Relaxed point defects in Ga4SnS7 (Pc)

Each is one defect in a periodic cell, named by the atoms that it adds and removes. Nearby atoms may have rearranged, and its site needn't be the most stable one. Unless it was free, the lattice is the bulk crystal's, which may come from another functional.

One interstitial Sn atom (Ga16S28Sn5, charge +1, atomic moments summing to 0.5 μB), relaxed in r2SCAN:
49
Lattice="7.3105 -6.4197 0.009 7.3105 6.4197 0.009 -3.542 0 12.0006" pbc="T T T"
Ga 7.274 -5.854 0.105
Ga 9.116 -2.656 0.089
Ga 10.991 0.529 0.051
Ga 9.123 3.731 0.154
Sn 5.445 2.469 2.1
S 3.737 0.426 2.213
S 9.408 -2.627 2.297
S 7.256 0.489 2.254
S 9.425 3.746 2.348
S 11.03 0.415 2.351
S -0.03 0.547 2.368
Sn 5.403 -3.951 2.472
Ga 1.89 1.646 2.806
Ga 9.137 1.602 2.904
S 5.462 1.594 5.046
S 7.4 -1.596 5.13
S 7.266 4.835 5.071
S 1.896 1.574 5.17
S 5.461 -4.641 5.293
S 9.187 1.711 5.254
S 3.704 -1.789 5.394
S 11.005 -1.58 5.377
Ga 1.866 -0.618 5.933
Ga 5.498 -0.534 5.929
Ga 7.232 2.714 5.992
Ga 5.488 6.05 5.998
Ga 7.342 -3.702 6.11
Ga 9.194 -0.442 6.055
Sn 3.81 2.059 7.154
S 1.875 -0.597 8.237
S 5.515 -0.538 8.241
S 6.842 2.69 8.194
S 7.881 -3.685 8.274
S -1.728 -0.125 8.278
S 9.143 -0.104 8.334
Sn 3.732 -2.46 8.393
Ga -0.084 -1.613 8.845
Ga 7.445 -1.572 8.923
Sn 3.699 4.564 8.862
S 5.564 -4.784 11.135
S 0.121 -1.669 11.164
S 3.716 -1.706 11.206
S 5.589 1.619 11.162
S 7.501 -1.63 11.251
S 1.957 1.676 11.362
S 1.93 -4.651 11.482
S 3.638 4.793 11.554
Ga 0.103 0.491 11.921
Ga 3.764 0.418 11.962

S in place of one Ga atom (Ga15S29Sn4, charge +1), loosely relaxed in r2SCAN:
48
Lattice="7.3105 -6.4197 0.009 7.3105 6.4197 0.009 -3.542 0 12.0006" pbc="T T T"
Ga 11.047 0.438 0.15
Ga 9.224 3.735 0.227
S 7.318 -6.303 0.349
S 3.701 0.438 2.127
S 9.041 -2.745 2.241
S 7.323 0.483 2.283
Sn 5.482 2.385 2.325
S 11.057 0.338 2.43
S 9.661 3.711 2.413
S -0.114 0.256 2.457
Sn 5.392 -4.015 2.721
Ga 1.856 1.557 2.831
Ga 9.179 1.595 2.966
S 7.35 -1.536 5.134
S 1.937 1.622 5.148
S 5.459 1.715 5.213
S 7.335 4.83 5.166
S 5.488 -4.673 5.33
S 9.251 1.707 5.283
S 3.728 -1.682 5.451
S 10.991 -1.677 5.493
Ga 1.901 -0.511 6.016
Ga 5.497 -0.398 6.011
Ga 5.526 5.988 6.048
Ga 7.417 -3.659 6.063
Ga 9.166 -0.434 6.054
Ga 7.285 2.695 6.114
Sn 3.601 3.964 8.125
S 7.872 -3.632 8.231
S -1.854 -0.406 8.302
S 1.912 -0.403 8.307
S 5.528 -0.438 8.316
S 9.29 -0.339 8.337
S 7.418 2.686 8.33
Sn 3.704 -2.354 8.476
Ga 0.005 -1.579 8.868
Ga 7.423 -1.541 8.933
S 5.801 -4.593 10.813
S 3.702 -1.67 11.211
S 0.117 -1.564 11.196
S 5.752 1.636 11.216
S 7.508 -1.631 11.272
S 2.113 1.754 11.415
S 9.628 1.312 11.552
Ga 0.129 0.69 11.81
S 3.489 4.553 11.802
Ga 5.559 -2.737 12.007
Ga 3.851 0.437 11.973

S in place of one Ga atom (Ga15S29Sn4, charge +2, atomic moments summing to 0.7 μB), loosely relaxed in r2SCAN:
48
Lattice="7.3105 -6.4197 0.009 7.3105 6.4197 0.009 -3.542 0 12.0006" pbc="T T T"
Ga 11.04 0.45 0.149
Ga 9.272 3.758 0.249
S 7.33 -6.202 0.312
S 8.931 -2.759 2.202
S 3.714 0.482 2.158
S 7.338 0.465 2.288
S -0.084 0.248 2.404
S 11.082 0.318 2.417
Sn 5.538 2.403 2.417
S 9.685 3.693 2.436
Sn 5.354 -3.985 2.726
Ga 1.85 1.579 2.869
Ga 9.204 1.563 2.968
S 7.321 -1.59 5.171
S 1.881 1.658 5.199
S 5.464 1.728 5.237
S 7.343 4.828 5.153
S 5.418 -4.707 5.333
S 9.254 1.667 5.281
S 3.718 -1.663 5.452
S 10.987 -1.718 5.454
Ga 1.89 -0.493 6.016
Ga 9.16 -0.48 6.028
Ga 5.496 -0.394 6.022
Ga 5.509 5.951 6.014
Ga 7.301 -3.704 6.124
Ga 7.315 2.69 6.117
Sn 3.669 3.912 8.064
S 9.285 -0.453 8.314
S 1.902 -0.362 8.304
S 5.504 -0.385 8.322
S 7.541 2.678 8.331
S 5.439 5.914 8.297
S 7.592 -3.704 8.371
Sn 3.68 -2.328 8.429
Ga 0.042 -1.598 8.873
Ga 7.367 -1.519 8.944
S 5.872 -4.616 10.766
S 0.169 -1.556 11.207
S 3.707 -1.641 11.177
S 5.767 1.665 11.213
S 7.516 -1.634 11.275
S 2.15 1.807 11.417
S 9.606 1.354 11.51
S 3.585 4.664 11.728
Ga 0.238 0.674 11.85
Ga 5.551 -2.69 11.981
Ga 3.867 0.46 11.973

S in place of one Sn atom (Ga16S29Sn3, charge +2), loosely relaxed in r2SCAN:
48
Lattice="7.3105 -6.4197 0.009 7.3105 6.4197 0.009 -3.542 0 12.0006" pbc="T T T"
Ga 7.353 -6.009 0.013
Ga 3.705 0.359 0.006
Ga 11.035 0.498 0.043
Ga 9.09 3.739 0.083
Ga 9.261 -2.731 0.151
S 9.717 -2.727 2.344
S 0.113 0.467 2.323
S 9.263 3.903 2.309
Sn 5.578 -4.015 2.4
S 3.927 0.174 2.418
S 7.297 0.435 2.405
S 10.984 0.465 2.363
S 5.556 1.6 2.446
Ga 1.912 1.665 3.035
Ga 9.301 1.831 3.049
S 5.457 1.637 4.932
S 7.394 -1.581 5.13
S 7.333 4.904 5.102
S 5.495 -4.662 5.182
S 1.983 1.676 5.342
S 9.218 1.76 5.335
S 3.712 -1.727 5.474
S 11.044 -1.631 5.465
Ga 5.533 -0.476 5.946
Ga 9.216 -0.457 6.045
Ga 7.235 2.79 5.99
Ga 5.514 6.073 6.001
Ga 7.313 -3.696 6.123
Ga 1.888 -0.511 6.051
S 5.477 -0.341 8.238
S 6.913 2.707 8.188
S 7.286 -3.656 8.343
Sn 3.84 -2.428 8.301
S 1.922 -0.512 8.336
S -1.819 -0.288 8.294
S 9.235 -0.296 8.315
Sn 3.76 4.125 8.36
Ga -0.022 -1.587 8.84
Ga 7.38 -1.487 8.879
S 5.699 -4.876 11.218
S 0.208 -1.749 11.194
S 7.54 -1.627 11.214
S 5.607 1.577 11.209
S 3.723 4.724 11.227
S 3.789 -1.791 11.368
S 2.014 -4.724 11.519
S 2.007 1.687 11.871
Ga 3.853 0.331 11.988

S in place of one Sn atom (Ga16S29Sn3, charge +1, atomic moments summing to 0.7 μB), loosely relaxed in r2SCAN:
48
Lattice="7.3105 -6.4197 0.009 7.3105 6.4197 0.009 -3.542 0 12.0006" pbc="T T T"
Ga 7.358 -6.013 0.021
Ga 9.2 -2.713 0.129
Ga 11.024 0.453 0.075
Ga 9.109 3.723 0.101
S 9.498 -2.66 2.344
S 0.112 0.445 2.321
S 3.962 0.388 2.293
S 7.168 0.469 2.291
S 9.31 3.815 2.323
Sn 5.526 -4.049 2.419
S 10.98 0.411 2.38
S 5.533 1.762 2.409
Ga 1.901 1.677 2.99
Ga 9.204 1.724 2.997
S 7.339 4.86 5.145
S 5.499 -4.68 5.212
S 7.366 -1.544 5.17
S 1.976 1.682 5.295
S 5.405 1.714 5.334
S 9.209 1.713 5.293
S 3.737 -1.694 5.476
S 11.028 -1.645 5.5
Ga 1.901 -0.506 6.02
Ga 5.52 6.044 6.01
Ga 7.328 -3.684 6.106
Ga 9.211 -0.463 6.08
Ga 5.524 -0.435 6.069
Ga 7.282 2.755 6.109
S 7.426 -3.713 8.323
S -1.79 -0.353 8.304
S 1.943 -0.439 8.304
S 7.275 2.683 8.329
Sn 3.742 -2.405 8.386
S 5.493 -0.421 8.358
S 9.248 -0.341 8.361
Sn 3.749 4.102 8.404
Ga 0.057 -1.578 8.885
Ga 7.404 -1.562 8.93
S 5.654 -4.838 11.187
S 0.203 -1.706 11.228
S 2.015 1.622 11.208
S 5.64 1.569 11.212
S 3.76 -1.771 11.306
S 7.552 -1.684 11.262
S 3.729 4.708 11.254
S 9.305 1.663 11.543
Ga 3.761 0.399 11.851
Ga 0.235 0.476 11.868

Ga in place of one S atom (Ga17S27Sn4, charge +1), loosely relaxed in r2SCAN:
48
Lattice="7.3105 -6.4197 0.009 7.3105 6.4197 0.009 -3.542 0 12.0006" pbc="T T T"
Ga 8.952 -2.65 0.02
Ga 10.903 0.548 0.031
Ga 7.205 0.568 0.079
Ga 3.265 0.631 0.288
S 8.802 -2.823 2.226
S -0.083 0.318 2.154
S 11.067 0.485 2.329
S 9.417 3.897 2.286
Sn 5.692 -4.084 2.385
S 7.525 0.472 2.365
Ga 1.972 1.401 2.47
Ga 4.252 -1.434 2.796
Sn 5.1 1.447 2.751
Ga 9.3 1.72 3.017
S 2.068 1.597 4.937
S 7.452 4.814 5.141
S 5.676 -4.653 5.187
S 7.479 -1.536 5.165
S 3.875 -1.624 5.268
S 9.398 1.764 5.332
S 11.123 -1.623 5.422
S 5.612 1.71 5.536
Ga 1.996 -0.458 5.904
Ga 5.633 6.045 5.947
Ga 7.577 -3.713 6.019
Ga 9.322 -0.428 6.035
Ga 5.679 -0.46 6.136
Ga 7.484 2.759 6.244
S -1.743 -0.304 8.226
S 2.068 -0.318 8.212
S 7.868 -3.74 8.251
S 9.318 -0.355 8.338
Sn 3.792 4.08 8.325
S 5.557 -0.552 8.381
S 7.688 2.854 8.462
Sn 3.61 -2.392 8.698
Ga 7.477 -1.64 8.923
Ga 0.114 -1.388 8.902
S 5.423 -4.716 10.949
S 5.498 1.675 11.167
S 3.643 4.726 11.167
S 3.552 -1.568 11.264
S 7.399 -1.633 11.287
S 0.109 -1.441 11.281
S 9.166 1.795 11.484
Ga 3.641 -5.955 11.851
S 1.719 1.741 11.956
Ga 5.545 3.839 11.998

Ga in place of one S atom (Ga17S27Sn4, charge +3), loosely relaxed in r2SCAN:
48
Lattice="7.3105 -6.4197 0.009 7.3105 6.4197 0.009 -3.542 0 12.0006" pbc="T T T"
Ga 9.093 -2.675 0.136
Ga 3.624 0.482 0.06
Ga 9.092 3.691 0.101
Sn 5.384 -3.911 2.038
S 9.357 -2.645 2.343
S 3.752 0.405 2.339
S 11.047 0.431 2.255
S -0.062 0.513 2.281
S 7.257 0.479 2.252
S 9.348 3.744 2.302
Ga 1.857 1.615 2.777
Ga 9.161 1.589 2.845
Sn 5.472 2.407 2.75
S 7.362 -1.545 5.084
S 7.357 4.873 5.144
S 9.268 1.643 5.194
S 1.982 1.734 5.198
S 5.491 1.704 5.447
S 5.325 -4.65 5.521
Ga 7.282 -3.757 5.455
S 3.665 -1.667 5.575
S 3.746 4.678 5.566
Ga 9.237 -0.489 6.003
Ga 1.861 -0.417 5.983
Ga 5.537 5.987 6.03
Ga 5.54 -0.488 6.082
Ga 7.424 2.735 6.12
S -1.791 -0.47 8.345
S 9.231 -0.43 8.331
S 1.853 -0.126 8.317
S 7.907 2.825 8.304
Sn 3.635 -2.467 8.43
S 5.689 -0.752 8.352
Sn 3.709 4.162 8.453
Ga 7.559 -1.827 9.039
Ga 0.083 -1.55 9
Ga 1.506 2.206 9.097
S 5.604 1.593 11.055
S 5.602 -4.806 11.154
S 3.715 4.7 11.217
S 0.196 -1.666 11.286
S 3.689 -1.712 11.268
S 7.538 -1.729 11.34
S 1.934 1.668 11.368
S 9.27 1.686 11.415
Ga 3.76 -6.009 11.996
Ga 3.822 0.423 11.965
Ga 7.427 0.474 11.964

Ga in place of one S atom (Ga17S27Sn4, charge -1), loosely relaxed in r2SCAN:
48
Lattice="7.3105 -6.4197 0.009 7.3105 6.4197 0.009 -3.542 0 12.0006" pbc="T T T"
Ga 7.336 0.407 0.012
Ga 10.933 0.43 0.143
Ga 9.128 3.64 0.103
S 9.001 -2.931 1.943
Sn 5.596 -4.143 2.248
Sn 5.436 2.351 2.174
S -0.064 0.225 2.26
S 3.762 0.319 2.253
S 7.285 0.435 2.316
S 9.311 3.715 2.328
S 10.993 0.33 2.43
Ga 1.817 1.421 2.737
Ga 9.156 1.59 2.954
S 1.996 1.706 5.106
S 7.518 -1.467 5.203
S 5.492 1.763 5.185
S 9.253 1.804 5.3
S 7.34 4.983 5.298
S 5.569 -4.533 5.462
S 3.787 -1.612 5.451
S 11.163 -1.472 5.621
Ga 1.977 -0.407 6.01
Ga 5.596 -0.345 5.959
Ga 7.516 -3.605 6.119
Ga 7.271 2.797 6.099
Ga 9.31 -0.326 6.151
Ga 5.594 6.226 6.257
S 7.958 -3.564 8.319
S 1.988 -0.377 8.321
S 5.618 -0.415 8.277
S 7.251 2.745 8.32
S 9.368 -0.203 8.449
Sn 3.79 -2.296 8.463
S -1.676 -0.19 8.643
Sn 3.726 4.111 8.614
Ga 0.148 -1.583 9.034
Ga 7.521 -1.458 8.976
Ga 5.579 -5.12 10.791
S 3.65 -1.648 11.126
S 5.62 1.515 11.185
S 0.295 -1.905 11.308
S 7.489 -1.66 11.264
S 3.599 4.438 11.333
S 2.005 1.615 11.474
Ga 5.501 -2.88 11.64
S 9.194 1.603 11.578
Ga 3.734 -6.158 11.884
Ga 0.142 0.351 11.898

Ga in place of one S atom (Ga17S27Sn4, charge -3), relaxed in r2SCAN:
48
Lattice="7.3105 -6.4197 0.009 7.3105 6.4197 0.009 -3.542 0 12.0006" pbc="T T T"
Ga 7.286 0.458 0.022
Ga 10.95 0.543 0.036
Ga 9.12 3.753 0.068
Ga 9.153 -2.93 0.203
S 3.65 0.458 2.072
Sn 5.361 2.418 2.131
Sn 5.512 -3.973 2.177
S -0.043 0.506 2.222
S 7.251 0.48 2.321
S 11.017 0.47 2.336
S 9.276 3.756 2.298
S 9.382 -2.633 2.457
Ga 1.838 1.608 2.888
Ga 9.123 1.623 2.936
S 1.985 1.573 5.227
S 7.379 4.771 5.204
S 3.761 -1.657 5.262
S 7.408 -1.615 5.251
S 5.484 1.607 5.334
S 9.254 1.664 5.273
S 11.094 -1.646 5.412
S 5.548 -4.706 5.455
Ga 1.976 -0.597 6.08
Ga 5.5 -0.523 6.086
Ga 9.285 -0.513 6.055
Ga 7.295 2.641 6.147
Ga 5.572 5.973 6.083
Ga 7.468 -3.769 6.172
S 1.904 -0.38 8.312
S 7.952 -3.649 8.354
S 5.51 -0.689 8.397
S -1.751 -0.491 8.364
S 9.356 -0.332 8.355
S 7.418 2.622 8.36
Sn 3.73 4.039 8.68
Ga 0.155 -1.643 8.937
Sn 3.915 -2.807 8.991
Ga 7.499 -1.562 9.012
Ga 5.533 -4.584 10.437
S 5.556 1.598 11.167
S 0.211 -1.71 11.253
S 7.515 -1.568 11.321
S 3.656 4.68 11.317
S 3.704 -1.687 11.44
S 2.004 1.758 11.491
S 1.889 -4.642 11.551
Ga -0.077 0.659 11.641
Ga 3.954 -5.815 11.798

Ga in place of one S atom (Ga17S27Sn4, charge +2, atomic moments summing to 0.7 μB), loosely relaxed in r2SCAN:
48
Lattice="7.3105 -6.4197 0.009 7.3105 6.4197 0.009 -3.542 0 12.0006" pbc="T T T"
Ga 7.297 -6.057 0.017
Ga 9.107 -2.738 0.082
Ga 3.591 0.433 0.127
Ga 9.077 3.634 0.08
Sn 5.369 -4.019 2.114
S 11.001 0.334 2.189
S 9.371 -2.625 2.292
S 7.223 0.428 2.293
S -0.064 0.489 2.31
S 9.281 3.694 2.283
S 3.678 0.437 2.41
Sn 5.457 2.412 2.693
Ga 9.145 1.536 2.822
Ga 1.78 1.69 2.919
S 7.368 -1.528 5.1
S 9.295 1.697 5.163
S 7.377 4.953 5.169
S 1.91 1.836 5.319
S 5.502 1.805 5.384
S 5.442 -4.553 5.528
S 3.681 -1.589 5.489
S 11.099 -1.632 5.573
Ga 5.554 -0.386 6.006
Ga 9.216 -0.431 5.971
Ga 1.896 -0.33 5.978
Ga 7.442 2.801 6.078
Ga 5.573 6.119 6.064
Ga 7.305 -3.542 6.276
Sn 3.687 -2.402 8.293
S 5.63 -0.585 8.283
S 9.175 -0.489 8.295
S 1.922 -0.226 8.336
S 7.871 2.805 8.279
S -1.728 -0.392 8.377
Sn 3.757 4.22 8.383
Ga 7.428 -1.989 8.66
Ga 0.101 -1.57 9.015
Ga 1.808 2.134 9.116
S 7.471 -1.832 11.079
S 5.568 1.523 11.065
S 5.593 -4.884 11.164
S 3.69 -1.774 11.237
S 3.705 4.662 11.205
S 0.19 -1.71 11.312
S 9.256 1.612 11.425
S 1.928 1.592 11.456
Ga 7.424 0.349 11.872
Ga 3.802 0.33 12.008

Ga in place of one S atom (Ga17S27Sn4, charge -2, atomic moments summing to 0.6 μB), loosely relaxed in r2SCAN:
48
Lattice="7.3105 -6.4197 0.009 7.3105 6.4197 0.009 -3.542 0 12.0006" pbc="T T T"
Ga 9.166 -2.779 0.023
Ga 10.935 0.565 0.047
Ga 7.29 0.52 0.055
Ga 9.106 3.752 0.084
Sn 5.557 -4.043 2.204
S -0.026 0.425 2.182
S 3.697 0.371 2.177
Sn 5.353 2.376 2.227
S 9.368 -2.726 2.307
S 11.009 0.45 2.345
S 7.269 0.469 2.347
S 9.267 3.754 2.312
Ga 1.846 1.536 2.844
Ga 9.133 1.626 2.945
S 7.428 -1.604 5.23
S 1.981 1.577 5.211
S 7.383 4.804 5.224
S 5.48 1.628 5.306
S 9.261 1.674 5.286
S 5.56 -4.705 5.36
S 3.772 -1.711 5.381
S 11.097 -1.65 5.463
Ga 7.447 -3.752 6.145
Ga 1.984 -0.574 6.071
Ga 5.527 -0.498 6.062
Ga 9.283 -0.488 6.065
Ga 7.299 2.66 6.133
Ga 5.571 6.008 6.079
S 7.429 2.639 8.349
S 7.849 -3.683 8.357
S 5.55 -0.562 8.382
S -1.724 -0.417 8.388
S 1.983 -0.446 8.364
S 9.349 -0.341 8.37
Sn 3.746 4.045 8.609
Sn 3.821 -2.519 8.91
Ga 0.13 -1.643 8.976
Ga 7.493 -1.561 8.994
Ga 5.533 -4.714 10.591
S 5.561 1.62 11.164
S 0.226 -1.745 11.275
S 7.542 -1.553 11.299
S 3.631 4.624 11.284
S 3.679 -1.616 11.4
S 1.984 1.752 11.506
S 9.184 1.762 11.524
Ga 3.834 -5.927 11.76
Ga -0.015 0.574 11.776

Ga in place of one Sn atom (Ga17S28Sn3, charge +1), loosely relaxed in r2SCAN:
48
Lattice="7.3105 -6.4197 0.009 7.3105 6.4197 0.009 -3.542 0 12.0006" pbc="T T T"
Ga 11.071 0.503 0.017
Ga 9.204 -2.717 0.125
Ga 7.442 0.348 0.074
Ga 3.654 0.407 0.137
Ga 9.077 3.708 0.09
S 5.567 1.721 0.223
S 9.574 -2.735 2.323
S 11.134 0.447 2.321
S 0.034 0.486 2.292
S 9.037 3.67 2.307
Sn 5.567 -3.993 2.357
S 3.576 0.046 2.426
S 7.6 0.052 2.374
Ga 5.604 1.124 2.598
Ga 1.905 1.608 2.986
Ga 9.252 1.579 2.958
S 5.512 1.734 4.883
S 7.371 4.958 5.103
S 5.479 -4.627 5.165
S 7.382 -1.527 5.18
S 1.949 1.75 5.318
S 9.251 1.737 5.279
S 3.721 -1.629 5.455
S 11.052 -1.606 5.46
Ga 5.527 -0.371 5.95
Ga 7.306 2.825 5.958
Ga 5.523 6.103 5.976
Ga 7.282 -3.655 6.118
Ga 1.903 -0.422 6.053
Ga 9.234 -0.428 6.067
S 5.5 -0.259 8.238
S 7.048 2.757 8.173
S 7.222 -3.621 8.34
Sn 3.85 -2.334 8.344
S 1.938 -0.414 8.345
S -1.797 -0.267 8.274
S 9.257 -0.301 8.339
Sn 3.796 4.151 8.389
Ga 0.019 -1.537 8.861
Ga 7.373 -1.46 8.887
S 5.69 -4.852 11.191
S 0.186 -1.688 11.21
S 3.792 -1.731 11.236
S 7.527 -1.633 11.208
S 5.633 1.572 11.172
S 3.735 4.742 11.2
S 2.021 -4.698 11.436
Ga 3.803 -5.983 11.991

Ga in place of one Sn atom (Ga17S28Sn3, charge -1), relaxed in r2SCAN:
48
Lattice="7.3105 -6.4197 0.009 7.3105 6.4197 0.009 -3.542 0 12.0006" pbc="T T T"
Ga 7.339 -6.046 0.036
Ga 7.287 0.454 0.044
Ga 9.076 -2.734 0.132
Ga 11.017 0.444 0.085
Ga 3.759 0.529 0.058
Ga 9.168 3.683 0.151
S 9.052 -2.736 2.346
S 0.005 0.348 2.32
S 3.782 0.437 2.321
S 7.29 0.43 2.315
Sn 5.532 -4.1 2.415
S 11.054 0.339 2.374
S 9.451 3.687 2.356
Ga 5.549 2.474 2.539
Ga 1.893 1.532 2.891
Ga 9.151 1.544 2.916
S 5.499 -4.726 5.245
S 7.387 -1.592 5.205
S 1.946 1.64 5.25
S 7.38 4.809 5.179
S 5.485 1.693 5.263
S 9.252 1.651 5.281
S 3.769 -1.698 5.48
S 11.053 -1.694 5.51
Ga 1.935 -0.52 6.019
Ga 5.546 -0.41 6.029
Ga 5.552 5.988 6.012
Ga 7.341 -3.731 6.118
Ga 9.237 -0.495 6.077
Ga 7.312 2.679 6.128
S 7.448 -3.744 8.34
S -1.76 -0.398 8.309
S 1.974 -0.42 8.313
S 5.552 -0.416 8.34
S 9.283 -0.421 8.38
S 7.417 2.69 8.354
Sn 3.774 -2.356 8.49
Sn 3.795 4.05 8.463
Ga 0.099 -1.582 8.942
Ga 7.402 -1.606 8.966
S 5.616 -4.858 11.194
S 3.738 -1.694 11.231
S 5.644 1.555 11.205
S 0.195 -1.658 11.259
S 7.49 -1.713 11.299
S 1.996 1.621 11.275
S 3.77 4.665 11.272
S 9.303 1.632 11.495

Sn in place of one S atom (Ga16S27Sn5, charge -2), relaxed in r2SCAN:
48
Lattice="7.3105 -6.4197 0.009 7.3105 6.4197 0.009 -3.542 0 12.0006" pbc="T T T"
Ga 7.299 0.519 0.036
Ga 9.107 -2.824 0.135
Ga 10.953 0.554 0.062
Ga 9.104 3.753 0.092
S 3.695 0.424 2.168
Sn 5.385 2.413 2.205
Sn 5.523 -4.042 2.266
S -0.031 0.433 2.266
S 7.265 0.498 2.337
S 9.329 3.754 2.319
S 9.316 -2.671 2.394
S 11.009 0.428 2.361
Ga 1.844 1.577 2.869
Ga 9.145 1.625 2.942
S 7.396 -1.601 5.227
S 1.99 1.587 5.22
S 7.407 4.765 5.187
S 9.285 1.645 5.271
S 5.496 1.656 5.332
S 5.549 -4.746 5.41
S 3.762 -1.706 5.429
S 11.066 -1.701 5.421
Ga 5.568 5.922 6.029
Ga 7.442 -3.753 6.133
Ga 1.955 -0.557 6.06
Ga 5.524 -0.472 6.074
Ga 9.281 -0.519 6.055
Ga 7.348 2.639 6.142
S 7.968 -3.608 8.313
S 1.899 -0.349 8.346
S 7.665 2.612 8.344
S 5.549 5.792 8.311
S 5.556 -0.508 8.381
S 9.377 -0.355 8.362
Sn 3.63 3.923 8.613
Sn 3.706 -2.395 8.796
Ga 0.13 -1.684 8.966
Ga 7.483 -1.52 9.009
Sn 5.516 -4.692 10.341
S 5.585 1.626 11.167
S 0.218 -1.733 11.267
S 7.508 -1.558 11.31
S 3.632 4.632 11.318
S 3.669 -1.601 11.381
S 1.989 1.767 11.502
S 1.892 -4.651 11.568
Ga 0.002 0.579 11.78
Ga 3.845 -5.923 11.876

Sn in place of one S atom (Ga16S27Sn5, charge -1, atomic moments summing to 0.6 μB), loosely relaxed in r2SCAN:
48
Lattice="7.3105 -6.4197 0.009 7.3105 6.4197 0.009 -3.542 0 12.0006" pbc="T T T"
Ga 9.11 -2.647 0.016
Ga 7.314 0.529 0.049
Ga 10.933 0.563 0.076
Ga 9.108 3.733 0.111
S -0.04 0.373 2.23
S 3.725 0.372 2.237
Sn 5.535 -4.071 2.281
S 9.278 -2.725 2.272
S 7.274 0.474 2.342
Sn 5.401 2.392 2.26
S 9.325 3.749 2.333
S 11.008 0.404 2.366
Ga 1.833 1.53 2.809
Ga 9.148 1.615 2.942
S 7.414 -1.593 5.222
S 1.979 1.611 5.179
S 7.39 4.811 5.211
S 5.497 1.683 5.302
S 9.282 1.671 5.269
S 5.537 -4.719 5.375
S 3.764 -1.711 5.486
S 11.086 -1.678 5.481
Ga 1.953 -0.52 6.048
Ga 5.543 -0.441 6.043
Ga 7.43 -3.746 6.122
Ga 9.28 -0.485 6.054
Ga 7.342 2.671 6.134
Ga 5.567 5.983 6.068
S 7.827 -3.647 8.342
S 7.627 2.635 8.341
S -1.734 -0.523 8.381
S 5.575 -0.452 8.356
S 1.947 -0.365 8.357
S 9.358 -0.355 8.366
Sn 3.67 3.972 8.558
Sn 3.736 -2.337 8.666
Ga 0.147 -1.668 8.986
Ga 7.471 -1.517 8.991
Sn 5.542 -4.792 10.567
S 5.585 1.623 11.155
S 0.249 -1.794 11.288
S 3.66 -1.576 11.312
S 7.529 -1.553 11.301
S 3.614 4.559 11.303
S 1.989 1.746 11.514
S 9.191 1.745 11.555
Ga 3.714 -6.045 11.86
Ga 0.116 0.467 11.875

Sn in place of one Ga atom (Ga15S28Sn5, charge -1), relaxed in r2SCAN:
48
Lattice="7.3105 -6.4197 0.009 7.3105 6.4197 0.009 -3.542 0 12.0006" pbc="T T T"
Ga 9.229 -2.705 0.15
Ga 7.268 0.351 0.091
Ga 9.019 3.645 0.059
Ga 3.607 0.396 0.189
S 6.759 6.206 2.011
S 9.922 -2.515 2.245
Sn 5.719 -4.312 2.297
S 10.943 0.512 2.281
S 8.983 3.758 2.27
S 7.257 0.355 2.365
Sn 5.417 2.396 2.358
S 3.701 0.364 2.457
Ga 9.076 1.631 2.866
Sn 1.545 1.741 3.048
S 5.641 -4.68 5.143
S 7.43 -1.568 5.174
S 0.231 -1.457 5.214
S 9.296 1.724 5.22
S 5.574 1.791 5.247
S 11.171 -1.574 5.353
S 3.794 -1.582 5.558
S 2.132 1.861 5.694
Ga 9.305 -0.452 5.958
Ga 5.622 -0.33 6.02
Ga 5.649 6.075 5.977
Ga 7.414 2.796 6.107
Ga 7.373 -3.667 6.215
Ga 2.021 -0.353 6.231
S 9.361 -0.508 8.243
Sn 3.923 3.976 8.233
S -1.721 -0.384 8.27
S 5.597 -0.292 8.323
S 7.45 2.732 8.333
S 7.047 -3.66 8.414
Sn 3.905 -2.331 8.478
S 2.02 -0.387 8.512
Ga 7.431 -1.522 8.925
Ga 0.126 -1.557 8.992
S 3.749 4.572 10.937
S 7.559 -1.653 11.215
S 5.526 1.513 11.16
S 3.79 -1.781 11.318
S 0.139 -1.738 11.324
S 9.23 1.637 11.252
S 5.53 -4.919 11.357
S 1.888 1.582 11.543
Ga 3.563 -6.204 11.877
Ga 7.438 0.504 11.995

Sn in place of one Ga atom (Ga15S28Sn5, charge -2, atomic moments summing to 0.6 μB), relaxed in r2SCAN:
48
Lattice="7.3105 -6.4197 0.009 7.3105 6.4197 0.009 -3.542 0 12.0006" pbc="T T T"
Ga 3.699 0.409 0.043
Ga 10.997 0.479 0.026
Ga 7.307 0.368 0.084
Ga 9.074 3.701 0.055
Ga 9.137 -2.756 0.207
S -0.228 0.122 2.043
Sn 5.671 -4.147 2.222
S 3.924 0.206 2.286
S 11.036 0.469 2.321
S 9.243 3.786 2.276
S 9.502 -2.815 2.372
S 7.344 0.462 2.369
Sn 5.396 2.346 2.376
Ga 9.182 1.664 2.933
Sn 1.769 1.219 3.454
S 5.849 -4.691 5.05
S 7.377 -1.5 5.19
S 5.465 1.72 5.216
S 7.407 4.791 5.154
S 9.283 1.74 5.284
S 11.141 -1.497 5.377
S 3.789 -1.682 5.6
Ga 9.244 -0.435 6.004
Ga 1.981 -0.204 6.001
Ga 5.69 6.084 5.953
Ga 5.552 -0.374 6.05
Ga 7.293 2.739 6.09
S 2.256 2.285 6.181
Ga 7.414 -3.564 6.284
Sn 3.833 3.856 8.013
S -1.759 -0.371 8.217
Sn 3.771 -2.332 8.336
S 9.287 -0.599 8.287
S 7.364 2.682 8.313
S 6.764 -3.608 8.41
S 1.942 -0.399 8.385
S 5.489 -0.272 8.356
Ga 0.074 -1.565 8.865
Ga 7.304 -1.53 8.975
S 3.763 4.613 11.009
S 5.612 -4.892 11.221
S 0.168 -1.726 11.207
S 5.584 1.539 11.197
S 3.753 -1.758 11.342
S 7.503 -1.678 11.285
S 9.259 1.622 11.301
S 1.976 1.622 11.457
Ga 3.711 -6.138 11.826
